Relaxed crystal structures

VNi6Ge (P4/mmm), relaxed in r2SCAN:
{"group": "P4/mmm", "cell": {"a": 3.525, "c": 7.048}, "sites": [["V", "1a", 0, 0, 0], ["Ni", "1c", 0.5, 0.5, 0], ["Ni", "1d", 0.5, 0.5, 0.5], ["Ni", "4i", 0, 0.5, 0.2446], ["Ge", "1b", 0, 0, 0.5]]}
